Relaxed crystal structures

Y3Ag4Si4 (Immm), relaxed in r2SCAN:
{"group": "Immm", "cell": {"a": 4.271, "b": 6.98, "c": 14.192}, "sites": [["Y", "2a", 0, 0, 0], ["Y", "4j", 0.5, 0, 0.3735], ["Ag", "8l", 0, 0.3026, 0.3314], ["Si", "4h", 0, 0.1747, 0.5], ["Si", "4i", 0, 0, 0.2159]]}

Li4Y3Si4 (Immm), relaxed in r2SCAN:
{"group": "Immm", "cell": {"a": 4.287, "b": 6.618, "c": 14.216}, "sites": [["Y", "2a", 0, 0, 0], ["Y", "4j", 0.5, 0, 0.37], ["Li", "8l", 0, 0.3086, 0.328], ["Si", "4h", 0, 0.1799, 0.5], ["Si", "4i", 0, 0, 0.2127]]}

Li2Mg6Si3 (Immm), relaxed in r2SCAN:
{"group": "Immm", "cell": {"a": 4.46, "b": 6.848, "c": 13.359}, "sites": [["Si", "2a", 0, 0, 0], ["Si", "4i", 0, 0, 0.3241], ["Mg", "8l", 0, 0.2636, 0.1601], ["Mg", "4h", 0, 0.2253, 0.5], ["Li", "4j", 0.5, 0, 0.1607]]}

Li4Mg4Si3 (Immm), relaxed in r2SCAN:
{"group": "Immm", "cell": {"a": 4.485, "b": 6.496, "c": 13.309}, "sites": [["Si", "2a", 0, 0, 0], ["Si", "4i", 0, 0, 0.323], ["Mg", "8l", 0, 0.262, 0.1576], ["Li", "4h", 0, 0.2142, 0.5], ["Li", "4j", 0.5, 0, 0.1424]]}

Li4Al4Si3 (Immm), relaxed in PBEsol:
{"group": "Immm", "cell": {"a": 4.054, "b": 6.974, "c": 12.238}, "sites": [["Si", "2a", 0, 0, 0], ["Si", "4i", 0, 0, 0.3163], ["Al", "8l", 0, 0.2632, 0.1604], ["Li", "4h", 0, 0.2109, 0.5], ["Li", "4j", 0.5, 0, 0.1474]]}

Mg4Al4Si3 (Immm), relaxed in PBEsol:
{"group": "Immm", "cell": {"a": 4.012, "b": 7.896, "c": 12.515}, "sites": [["Si", "2a", 0, 0, 0], ["Si", "4i", 0, 0, 0.3127], ["Al", "8l", 0, 0.2653, 0.1697], ["Mg", "4h", 0, 0.1991, 0.5], ["Mg", "4j", 0.5, 0, 0.1487]]}

Mg4Al4Si3 (Immm), relaxed in r2SCAN:
{"group": "Immm", "cell": {"a": 3.981, "b": 8.038, "c": 12.456}, "sites": [["Si", "2a", 0, 0, 0], ["Si", "4i", 0, 0, 0.3159], ["Al", "8l", 0, 0.2623, 0.1717], ["Mg", "4h", 0, 0.2032, 0.5], ["Mg", "4j", 0.5, 0, 0.1504]]}

Li2Mg4Ag2Si3 (Immm), relaxed in r2SCAN:
{"group": "Immm", "cell": {"a": 4.427, "b": 6.712, "c": 13.009}, "sites": [["Si", "2a", 0, 0, 0], ["Si", "4i", 0, 0, 0.3202], ["Mg", "8l", 0, 0.2658, 0.1548], ["Ag", "4h", 0, 0.2118, 0.5], ["Li", "4j", 0.5, 0, 0.1433]]}

Ca2Mg5Si4 (Immm), relaxed in r2SCAN:
{"group": "Immm", "cell": {"a": 4.482, "b": 7.1, "c": 14.669}, "sites": [["Mg", "2a", 0, 0, 0], ["Ca", "4j", 0.5, 0, 0.3848], ["Mg", "8l", 0, 0.2967, 0.3288], ["Si", "4h", 0, 0.1748, 0.5], ["Si", "4i", 0, 0, 0.211]]}

Li6Mg2Si3 (Immm), relaxed in r2SCAN:
{"group": "Immm", "cell": {"a": 4.298, "b": 6.452, "c": 13.103}, "sites": [["Si", "2a", 0, 0, 0], ["Si", "4i", 0, 0, 0.3226], ["Li", "8l", 0, 0.2602, 0.1591], ["Mg", "4h", 0, 0.2307, 0.5], ["Li", "4j", 0.5, 0, 0.1788]]}

Ca3Al4Si4 (Immm), relaxed in r2SCAN:
{"group": "Immm", "cell": {"a": 4.502, "b": 7.039, "c": 13.794}, "sites": [["Ca", "2a", 0, 0, 0], ["Ca", "4j", 0.5, 0, 0.3794], ["Al", "8l", 0, 0.305, 0.326], ["Si", "4h", 0, 0.1824, 0.5], ["Si", "4i", 0, 0, 0.218]]}
